Relaxed surfaces of Cs4Te3S3 (P21)

Miller indices refer to the conventional cell with roughly a = 11.5 Å, b = 8.3 Å, c = 8.0 Å, beta = 90.3°. A slab's termination, or an adsorbate's site, needn't be the most stable one. Unless it was free, the lattice is the bulk crystal's, which may come from another functional.

A (010) slab (16 Cs, 12 S and 12 Te atoms), relaxed in r2SCAN+rVV10 with the first 18 atoms held:
40
Lattice="8.0166 0 0 0.067 11.4921 0 0 0 31.8113" pbc="T T F"
Te 0.324 3.206 12.414
Cs 3.847 1.113 12.662
Cs 7.989 6.969 12.881
S 2.19 9.615 13.808
S 5.888 9.614 13.791
S 2.074 3.914 13.907
Te 6.114 3.759 13.961
Cs 4.031 6.67 15.18
Cs 0.097 0.698 15.317
Te 4.058 2.477 16.495
Te 7.759 8.286 16.566
Cs 4.236 10.38 16.814
Cs 0.095 4.523 17.034
S 2.195 1.878 17.944
S 5.893 1.878 17.96
S 6.009 7.578 18.059
Te 1.97 7.733 18.113
Cs 4.053 4.822 19.332
Te 7.487 8.084 8.322
Te 4.164 2.424 8.354
Cs 7.881 4.376 8.7
Cs 4.336 10.327 8.654
Te 1.92 7.627 9.448
S 2.206 1.918 9.626
S 5.916 1.793 9.859
S 5.956 7.521 10.078
Cs 0.072 10.728 11.048
Cs 3.932 4.867 11.053
Te 4.035 8.985 12.359
Cs 7.964 10.815 19.376
Te 4.011 9.096 20.585
Te 0.103 3.307 20.795
Cs 3.84 1.205 20.978
Cs 7.868 7.03 21.162
S 2.125 9.66 22.005
S 2.014 4.019 22.053
S 5.823 9.689 22.097
Te 6.071 3.815 22.594
Cs 7.985 0.579 23.382
Cs 3.752 6.847 23.4

A (10-1) slab (16 Cs, 12 S and 12 Te atoms), relaxed in r2SCAN+rVV10:
40
Lattice="8.3046 0 0 0 13.9737 0 0 0 28.6118" pbc="T T F"
Te 4.475 9.939 7.991
Cs 5.853 6.331 8.238
S 4.637 2.97 8.402
Cs 5.704 13.62 8.482
Te 3.128 4.377 9.61
Te 2.973 11.458 9.73
Cs 7.52 10.195 10.359
Cs 7.54 3.207 10.479
S 0.229 6.529 10.468
S 0.123 13.559 10.671
Cs 3.153 1.22 11.441
Cs 3.353 8.164 11.511
S 4.427 4.775 11.594
S 4.443 11.822 11.602
Te 7.015 6.977 12.285
Te 6.961 0.243 12.499
S 0.144 1.786 13.638
Te 0.31 8.733 13.727
Cs 1.671 5.108 13.812
Cs 1.532 12.301 13.796
Cs 5.823 4.013 14.8
Cs 5.685 10.794 14.816
Te 4.462 0.388 14.885
S 4.296 7.336 14.974
Te 2.809 8.878 16.113
Te 2.862 2.144 16.327
S 0.274 4.347 17.018
S 0.291 11.273 17.01
Cs 7.506 0.957 17.1
Cs 7.305 7.901 17.171
S 4.275 9.536 17.941
S 4.381 2.593 18.144
Cs 3.387 5.914 18.133
Cs 3.368 12.9 18.253
Te 7.125 11.637 18.882
Te 7.281 4.744 19.002
Cs 1.552 9.475 20.13
S 0.485 6.151 20.21
Cs 1.701 2.791 20.374
Te 0.323 13.156 20.621

A (010) slab (32 Cs, 24 S and 24 Te atoms), relaxed in r2SCAN+rVV10 with the first 38 atoms held:
80
Lattice="11.4923 0 0 -0.0935 16.033 0 0 0 32.9893" pbc="T T F"
Te 8.992 4.043 13.52
Te 8.945 12.06 13.52
Te 3.161 7.711 13.591
Te 3.114 15.727 13.591
Cs 1.088 4.176 13.84
Cs 1.041 12.192 13.84
Cs 6.969 0.068 14.059
Cs 6.922 8.085 14.059
S 9.602 2.184 14.969
S 9.58 5.882 14.985
S 9.555 10.201 14.969
S 9.534 13.899 14.985
Te 3.748 1.925 15.139
S 3.879 5.965 15.085
Te 3.702 9.941 15.139
S 3.833 13.982 15.085
Cs 6.647 4.025 16.358
Cs 6.6 12.041 16.358
Cs 0.652 7.924 16.495
Cs 0.605 15.94 16.495
Te 8.284 0.306 17.744
Te 2.454 3.973 17.673
Te 8.238 8.322 17.744
Te 2.407 11.99 17.673
Cs 10.357 3.841 17.992
Cs 10.311 11.857 17.992
Cs 4.477 7.948 18.212
Cs 4.43 15.965 18.212
S 1.865 2.134 19.138
S 1.844 5.832 19.121
S 1.818 10.151 19.138
S 1.797 13.849 19.121
S 7.566 2.051 19.237
S 7.519 10.068 19.237
Te 7.697 6.092 19.291
Te 7.65 14.108 19.291
Cs 4.799 3.992 20.51
Cs 4.752 12.008 20.51
Cs 0.08 15.444 8.545
Te 8.152 0.862 9.225
Te 2.489 3.626 9.328
Te 7.982 8.53 9.406
Te 2.405 11.869 9.433
Cs 10.396 3.952 9.829
Cs 4.328 8.128 9.92
Cs 10.291 11.436 9.911
Cs 4.65 0.264 10.116
Te 7.975 14.285 10.096
S 2.007 5.553 10.648
Te 7.57 6.107 10.599
S 1.611 1.819 10.655
S 2.045 13.854 10.736
S 1.77 10.146 10.96
S 7.422 10.08 11.145
S 7.651 2.111 11.201
Cs 4.87 4.13 12.248
Cs 4.917 12.198 12.217
Cs 10.64 8.002 12.304
Cs 10.659 0.102 12.445
Cs 10.76 8.204 20.607
Cs 10.853 0.155 20.855
Te 9.077 4.169 21.72
Te 9.049 12.029 21.754
Te 3.233 7.94 21.947
Te 3.318 15.962 22.034
Cs 7.073 0.197 22.392
Cs 1.163 4.097 22.363
Cs 6.945 8.214 22.386
Cs 1.141 12.562 22.526
S 9.629 6.06 23.135
S 4.25 14.056 23.14
S 3.992 6.044 23.193
S 9.476 13.906 23.178
S 9.561 2.404 23.261
S 9.626 10.232 23.282
Te 3.962 2.009 23.741
Te 3.713 10.016 23.707
Cs 6.893 4.304 24.632
Cs 0.546 8.082 24.616
Cs 6.826 12.296 24.654

A (101) slab (16 Cs, 12 S and 12 Te atoms), relaxed in r2SCAN+rVV10:
40
Lattice="8.3046 0 0 0 14.0504 0 0 0 28.8488" pbc="T T F"
S 1.491 12.94 7.9
Cs 1.496 9.423 8.34
Cs 1.162 2.293 8.524
S 0.259 6.147 8.578
Te 7.781 12.506 9.075
Te 7.088 4.739 9.833
Cs 3.154 5.917 10.448
Te 4.448 2.442 10.497
Cs 3.765 12.764 10.51
S 4.198 9.373 10.673
Te 0.271 11.389 11.491
S 0.166 4.183 11.735
Cs 7.249 7.78 11.764
Cs 7.376 0.866 12.146
Te 2.759 8.874 12.531
Te 2.836 1.799 12.675
S 4.208 7.269 13.636
S 4.299 0.274 13.872
Cs 5.626 10.793 13.903
Cs 5.674 4.009 14.013
Cs 1.522 5.215 14.836
Cs 1.474 12.482 14.946
S 0.147 8.95 14.977
S 0.055 1.956 15.213
Te 6.988 7.426 16.173
Te 6.911 0.35 16.318
Cs 3.224 8.359 16.703
Cs 3.097 1.444 17.085
S 4.318 5.041 17.114
Te 4.424 11.885 17.358
S 0.046 13.902 18.176
Cs 7.917 10.511 18.339
Cs 7.307 3.308 18.401
Te 0.296 6.783 18.352
Te 2.935 4.485 19.016
Te 3.629 10.769 19.774
S 4.411 3.077 20.27
Cs 5.314 6.931 20.325
Cs 5.649 13.852 20.509
S 5.643 10.334 20.949

A (111) slab (24 Cs, 18 S and 18 Te atoms), relaxed in r2SCAN+rVV10 with the first 25 atoms held:
60
Lattice="11.5427 0 0 5.6143 12.88 0 0 0 31.2432" pbc="T T F"
Te 4.503 5.229 12.52
Cs 12.503 6.427 12.505
Cs 9.72 0.111 12.761
Cs 10.819 12.235 13.336
Cs 8.101 5.596 13.486
S 7.226 2.224 14.29
Te 10.18 8.73 14.401
Te 4.897 2.622 14.831
Te 10.911 3.339 15.027
S 13.201 4.071 15.149
Te 7.52 8.985 15.122
Te 13.431 9.748 15.23
S 15.767 10.433 15.203
Cs 1.299 0.118 15.84
Cs 3.933 6.767 15.927
S 4.646 1.028 16.654
S 7.379 7.317 16.851
Cs 13.583 12.814 17.121
Cs 11.003 6.436 17.243
S 13.21 9.227 17.587
Te 10.477 2.624 17.666
Cs 6.936 3.823 17.651
Cs 9.766 10.386 17.907
Cs 5.251 9.631 18.482
Cs 2.533 2.991 18.633
Cs 11.453 2.064 8.275
Cs 13.856 8.213 8.531
Te 15.664 11.519 9.091
S 12.75 5.051 9.284
Te 10.376 5.206 9.749
Te 5.133 5.904 9.924
Te 13.015 11.563 9.921
S 4.205 0.027 10.102
S 7.401 6.589 10.174
Te 7.517 12.239 10.227
Cs 9.611 9.29 10.623
Cs 6.796 2.667 10.724
S 10.203 3.534 11.481
S 13.036 9.904 11.671
Cs 2.061 2.54 11.941
Cs 5.143 9.108 11.977
S 7.222 11.88 12.59
Te 4.564 6.071 19.537
S 7.29 12.479 19.475
Te 16.522 12.864 20.091
Te 5.242 0.679 20.34
S 7.505 1.493 20.256
Te 7.855 7.132 20.271
S 10.179 7.84 20.33
Te 13.492 6.345 20.413
Cs 13.071 10.605 20.899
Cs 10.063 4.367 21.272
S 16.38 11.298 21.943
S 13.514 4.743 22.209
Cs 8.238 10.109 22.223
Cs 5.622 3.739 22.381
S 7.589 6.601 22.621
Cs 1.574 1.281 22.652
Cs 4.416 7.879 22.811
Te 10.709 12.847 23.023

A (100) slab (8 Cs, 6 S and 6 Te atoms), relaxed in r2SCAN+rVV10:
20
Lattice="8.0166 0 0 0 8.3046 0 0 0 26.0236" pbc="T T F"
Cs 3.484 1.766 8.366
Cs 0.18 7.394 8.609
Te 5.848 4.557 8.796
S 1.776 4.454 9.613
Te 7.901 2.972 9.782
Te 3.964 7.044 10.469
S 5.826 0.215 10.936
S 2.133 0.198 11.232
Cs 4.07 3.247 11.938
Cs 7.955 5.835 12.345
Cs 0.062 1.683 13.679
Cs 3.947 7.4 14.085
S 5.884 4.35 14.792
S 2.191 4.367 15.088
Te 4.052 2.892 15.555
Te 0.116 7.124 16.241
S 6.241 0.301 16.411
Te 2.169 0.405 17.228
Cs 7.837 3.242 17.415
Cs 4.533 5.919 17.658

A (11-1) slab (16 Cs, 12 S and 12 Te atoms), relaxed in r2SCAN+rVV10 with the first 15 atoms held:
40
Lattice="11.5427 0 0 -5.5212 12.8367 0 0 0 25.7945" pbc="T T F"
S 7.596 0.271 11.345
Te 4.91 6.656 11.522
Cs -0.363 1.231 11.556
Cs -3.035 7.65 11.806
S -0.921 4.89 12.197
Cs 4.34 10.307 12.325
Cs 7.274 3.694 12.441
S -3.757 11.376 12.436
Cs 2.401 4.611 13.354
Cs -0.132 11.164 13.377
S 2.065 8.073 14.022
S 4.585 1.65 14.117
Te -0.224 7.537 14.536
Te 2.249 1.263 14.682
S 7.634 6.279 14.989
Cs 8.556 1.958 8.236
Cs 6.024 8.348 8.167
S 7.606 5.229 9.033
S 4.593 11.618 9.057
Te 5.251 4.918 9.398
Te 2.22 11.521 9.529
Te -1.028 10.266 9.654
S 1.78 3.803 9.94
Te -0.517 4.453 9.871
Te -3.652 11.009 10.068
Cs 1.364 7.445 10.54
Cs 4.048 1.169 10.646
Te 5.318 6.974 14.909
Te 7.944 0.718 15.09
Te 5.103 12.812 15.107
Cs -4.059 9.765 15.689
Cs -1.356 3.685 15.811
S 2.118 2.835 16.527
Cs 5.668 3.952 16.794
Te -0.573 9.023 16.881
Cs 2.999 10.42 17.042
Cs 2.039 6.232 17.187
S 5.083 7.661 17.222
Cs 4.42 0.09 17.339
S 7.651 1.218 17.421

A (110) slab (16 Cs, 12 S and 12 Te atoms), relaxed in r2SCAN+rVV10 with the first 16 atoms held:
40
Lattice="8.0166 0 0 0.067 14.1787 0 0 0 29.2073" pbc="T T F"
S 2.19 10.344 12.297
S 5.888 10.334 12.284
Cs 4.053 4.831 12.851
Cs 7.989 7.657 13.096
S 2.195 1.631 13.45
S 5.893 1.641 13.463
Cs 4.236 12.725 14.286
Te 0.324 4.333 14.921
Cs 4.031 8.761 15.134
Te 7.759 10.883 15.311
S 2.074 5.782 15.717
Te 6.114 5.688 15.851
Cs 7.92 0.437 16.195
Cs 3.847 2.782 16.349
S 6.009 11.183 16.936
Te 1.97 11.34 16.89
Te 0.793 13.96 8.093
Cs 4.274 3.759 8.388
Te 7.552 6.159 8.641
Te 6.224 0.532 8.852
S 2.217 1.128 9.411
Cs 7.935 9.733 9.585
Te 2 6.469 9.82
Cs 3.797 12.205 9.761
S 5.983 6.358 10.443
Cs 8.016 3.252 11.09
Te 4.031 8.991 11.442
Te 4.048 1.265 11.925
Cs 0.175 13.389 11.943
Cs 0.124 8.055 17.841
Te 4.035 13.979 18.411
Te 4.041 6.088 18.522
Cs 0.093 4.094 18.733
S 5.83 1.25 18.999
S 2.063 1.123 19.103
Cs 4.154 9.485 19.652
Cs 7.85 12.768 19.691
S 5.882 6.466 20.039
S 2.238 6.546 20.075
Cs 4.001 3.507 20.989

A (210) slab (24 Cs, 18 S and 18 Te atoms), relaxed in r2SCAN+rVV10 with the first 20 atoms held:
60
Lattice="8.0166 0 0 0.067 20.1974 0 0 0 29.9526" pbc="T T F"
Cs 7.987 7.549 12.915
Cs 4.12 17.407 13.023
Te 7.759 3.735 13.325
Te 4.125 13.739 13.337
Cs 4.031 1.676 13.866
Cs 0.164 11.759 14.129
Te 1.97 4.693 14.661
S 2.262 14.59 14.654
S 5.96 14.603 14.663
S 6.009 4.56 14.758
Te 4.026 7.506 15.048
Te 0.391 17.627 15.14
S 5.888 9.038 15.38
S 2.19 9.052 15.389
S 2.141 19.259 15.408
Te 6.181 19.215 15.566
Cs 4.236 11.96 16.47
Cs 0.095 1.979 16.686
Cs 7.989 6.785 17.037
Cs 3.914 16.64 17.003
Cs 3.885 10.517 8.428
Cs 7.68 0.655 8.498
Te 4.191 6.964 8.63
Te 7.669 17.185 8.64
Cs 4.244 15.121 9.317
Cs 8.032 4.988 9.515
Te 2.066 18.076 9.621
S 2.279 7.658 9.897
S 5.989 7.834 9.945
Te 3.949 0.899 10.22
S 6.112 18.044 10.249
Te 0.463 10.861 10.347
S 2.074 2.372 10.616
Te 6.201 12.353 10.747
S 2.208 12.46 10.837
S 5.867 2.245 10.892
Cs 4.186 5.134 11.735
Cs 0.202 15.329 11.906
Cs 3.943 9.811 12.31
Cs 0.225 20.143 12.359
Cs 0.059 14.374 17.544
Cs 4.227 4.036 17.714
Te 4.04 0.332 18.074
Te 0.075 10.589 18.115
Cs 4.184 8.551 18.568
Cs 0.088 18.633 18.831
S 2.151 1.146 19.364
S 6.218 11.376 19.396
S 5.816 1.169 19.486
Te 2.165 11.52 19.703
Te 0.235 4.3 19.93
S 2.078 5.863 19.871
Te 4.041 14.463 19.854
S 5.906 16.057 19.89
S 2.121 15.926 20.089
Te 6.05 5.854 20.578
Cs 4.035 18.608 21.125
Cs 0.394 8.567 21.268
Cs 7.756 13.756 21.52
Cs 3.648 3.208 21.571

A (011) slab (16 Cs, 12 S and 12 Te atoms), relaxed in r2SCAN+rVV10 with the first 11 atoms held:
40
Lattice="11.4923 0 0 -0.0467 11.5426 0 0 0 27.8467" pbc="T T F"
Cs 6.969 6.543 11.803
Cs 4.799 10.602 13.339
Cs 0.699 4.679 13.379
S 1.891 1.336 13.698
Te 3.748 7.055 13.889
Te 7.744 1.394 14.003
S 9.602 7.358 13.958
Te 8.992 9.691 14.289
Te 8.284 4.057 14.533
Cs 4.524 3.46 14.589
Cs 1.088 9.553 14.606
Te 7.735 7.522 8.156
S 9.507 1.967 8.348
Te 9.087 4.295 8.73
Cs 1.078 3.581 8.848
Te 8.178 10.157 8.814
Cs 4.594 9.418 8.975
Cs 6.643 2.139 10.369
Cs 10.652 7.942 10.629
S 3.785 4.219 11.069
S 9.738 4.459 11.061
S 1.934 10.24 11.104
S 7.446 10.186 11.131
Te 3.194 6.539 11.23
Cs 10.371 0.699 11.409
Te 2.509 1.032 11.402
Cs 10.906 1.733 16.192
Cs 6.613 7.617 16.289
S 1.777 4.269 16.634
S 9.586 9.886 16.664
S 3.95 9.986 16.658
S 7.544 4.188 16.852
Te 2.455 6.567 17.009
Te 3.238 0.696 17.108
Cs 10.383 6.24 17.359
Cs 6.894 0.472 17.616
Cs 1.082 9.822 18.951
Cs 4.444 4.351 19.051
S 1.985 6.672 19.355
Te 3.681 0.837 19.822

A (121) slab (24 Cs, 18 S and 18 Te atoms), relaxed in r2SCAN+rVV10 with the first 24 atoms held:
60
Lattice="14.0504 0 0 4.8259 15.5223 0 0 0 28.107" pbc="T T F"
S 4.395 0.308 12.412
S 11.251 0.504 12.4
Cs 6.315 10.383 12.404
Cs 13.192 10.281 12.599
Cs 15.714 6.462 12.901
Cs 8.811 6.573 13.133
Cs 12.562 3.926 13.23
Te 9.186 12.376 13.288
Cs 5.684 3.794 13.406
S 9.752 10.033 13.538
Te 16.067 12.604 13.516
Cs 5.453 14.879 13.478
Cs 12.601 15.136 13.479
Te 16.896 9.968 13.679
S 9.124 3.051 14.032
Te 1.98 2.952 14.15
S 7.625 12.597 15.143
Te 12.247 7.511 15.206
Te 5.078 7.815 15.314
S 14.481 12.67 15.326
Cs 10.927 0.401 15.912
S 13.833 5.847 15.92
S 6.639 6.044 15.908
Cs 3.754 0.298 16.107
Te 12.566 11.59 8.22
Te 5.164 12.329 8.35
S 6.688 10.592 8.903
Cs 10.895 4.936 9.075
S 14.092 10.056 9.232
Cs 3.635 4.892 9.308
Te 13.829 6.908 9.69
Te 6.669 6.946 9.832
Cs 3.36 9.489 9.837
Cs 8.092 13.924 9.792
Te 7.343 4.26 9.912
S 14.285 4.496 9.904
Cs 15.297 13.475 9.872
Cs 13.526 1.204 9.951
Cs 9.973 9.566 10.028
Te 11.598 13.041 10.356
S 4.639 13.246 10.515
S 12.235 7.094 11.483
Te 2.856 1.985 11.695
S 5.166 7.082 11.707
Te 9.663 2.272 11.832
Cs 11.21 11.965 16.362
Cs 4.361 12.107 16.536
Te 13.85 2.385 16.651
S 0.297 -0.001 16.826
Cs 7.935 9.315 16.799
Cs 15.111 9.133 16.974
Cs 10.183 4.711 17.243
Te 6.455 2.514 17.251
Cs 3.292 5.236 17.277
Te 12.223 15.443 17.273
S 4.501 8.691 17.474
Te 11.439 8.391 17.703
S 12.572 2.663 18.637
S 4.563 2.461 18.722
Cs 1.506 1.473 19.761

A (20-1) slab (24 Cs, 18 S and 18 Te atoms), relaxed in r2SCAN+rVV10 with the first 40 atoms held:
60
Lattice="8.3046 0 0 0 19.672 0 0 0 33.6253" pbc="T T F"
Te 0.356 16.754 12.531
Te 2.961 4.897 12.579
S 0.187 7.191 12.594
Cs 3.21 8.979 12.938
Cs 5.727 19.047 12.873
Cs 7.581 3.941 13.514
Cs 1.712 13.342 13.848
S 4.455 5.903 14.176
Te 7.042 8.353 14.169
S 4.355 15.833 14.188
S 0.302 0.451 14.766
S 0.203 10.193 14.754
Te 2.89 17.673 14.774
Cs 5.864 12.684 15.095
Cs 3.429 2.413 15.428
Cs 7.362 17.047 16.004
Cs 1.575 6.979 16.069
S 4.339 18.835 16.348
Te 7.114 1.457 16.363
Te 4.509 9.272 16.411
Te 0.356 3.588 17.215
Te 2.961 11.403 17.263
S 0.187 13.698 17.278
Cs 5.727 5.881 17.556
Cs 3.21 15.486 17.622
Cs 7.581 10.448 18.197
Cs 1.712 0.177 18.531
S 4.355 2.668 18.871
S 4.455 12.41 18.86
Te 7.042 14.859 18.852
S 0.302 6.957 19.449
S 0.203 16.699 19.438
Te 2.89 4.507 19.457
Cs 5.864 19.19 19.778
Cs 3.429 8.919 20.111
Cs 7.362 3.881 20.687
Cs 1.575 13.485 20.752
S 4.339 5.669 21.031
Te 7.114 7.963 21.046
Te 4.509 15.779 21.094
Cs 6.086 12.712 8.397
S 4.823 9.607 9.273
Te 3.21 11.224 10.001
S 0.523 13.457 10.258
Cs 5.678 6.468 10.623
Cs 3.357 15.439 10.83
Cs 7.643 10.42 11.307
Te 4.469 2.87 11.475
Te 7.21 14.578 11.676
S 4.465 12.268 11.77
S 0.312 0.593 21.855
Te 3.058 17.954 21.949
Te 0.317 9.99 22.15
Cs 3.49 2.441 22.318
Cs 7.509 17.093 22.796
Cs 1.526 6.393 23.002
S 4.675 19.076 23.368
Te 7.362 1.636 23.624
S 0.67 3.254 24.353
Cs 1.934 0.149 25.228

A (201) slab (24 Cs, 18 S and 18 Te atoms), relaxed in r2SCAN+rVV10 with the first 36 atoms held:
60
Lattice="8.3046 0 0 0 19.781 0 0 0 33.4922" pbc="T T F"
S 4.355 5.887 12.522
Cs 1.575 13.681 12.847
Cs 7.362 3.778 13.088
Cs 3.429 9.23 13.386
Te 0.356 7.16 13.925
Cs 5.864 19.296 13.905
Te 2.89 4.742 14.076
S 0.187 16.903 14.164
S 4.339 2.878 14.671
Te 7.042 15.039 14.759
Cs 1.712 0.485 14.93
Te 4.509 12.621 14.909
Cs 7.581 10.551 15.448
Cs 3.21 16.003 15.747
Cs 5.727 6.1 15.987
S 0.203 13.894 16.313
S 0.302 3.962 16.398
Te 2.961 11.129 16.654
Te 7.114 2.127 16.838
S 4.455 9.294 17.094
S 4.355 19.143 17.179
Cs 1.575 7.156 17.505
Cs 7.362 17.034 17.745
Cs 3.429 2.705 18.044
Te 0.356 0.635 18.583
Cs 5.864 12.771 18.563
Te 2.89 17.998 18.733
S 0.187 10.378 18.822
S 4.339 16.134 19.328
Te 7.042 8.514 19.416
Te 4.509 6.096 19.567
Cs 1.712 13.741 19.587
Cs 7.581 4.026 20.106
Cs 3.21 9.478 20.405
Cs 5.727 19.356 20.645
S 0.203 7.369 20.97
Cs 1.483 0.291 8.241
S 0.455 3.41 9.512
Te 4.653 19.048 9.874
Te 7.155 1.695 10.113
Cs 1.589 6.579 10.415
Cs 7.378 16.771 10.96
Cs 3.356 2.524 11.274
S 0.225 0.391 11.607
S 0.674 10.467 11.686
Te 2.982 17.784 11.742
Te 7.36 8.778 12.096
S 4.404 16.019 12.524
S 0.251 17.018 20.969
Te 3.207 4.478 21.396
S 4.827 2.789 21.806
Te 7.134 15.253 21.751
S 4.377 12.865 21.886
Cs 7.508 10.732 22.218
Cs 3.225 16.265 22.532
Cs 5.742 6.677 23.077
Te 3.002 11.561 23.379
Te 0.501 13.989 23.618
S 4.607 9.847 23.981
Cs 5.635 12.965 25.252
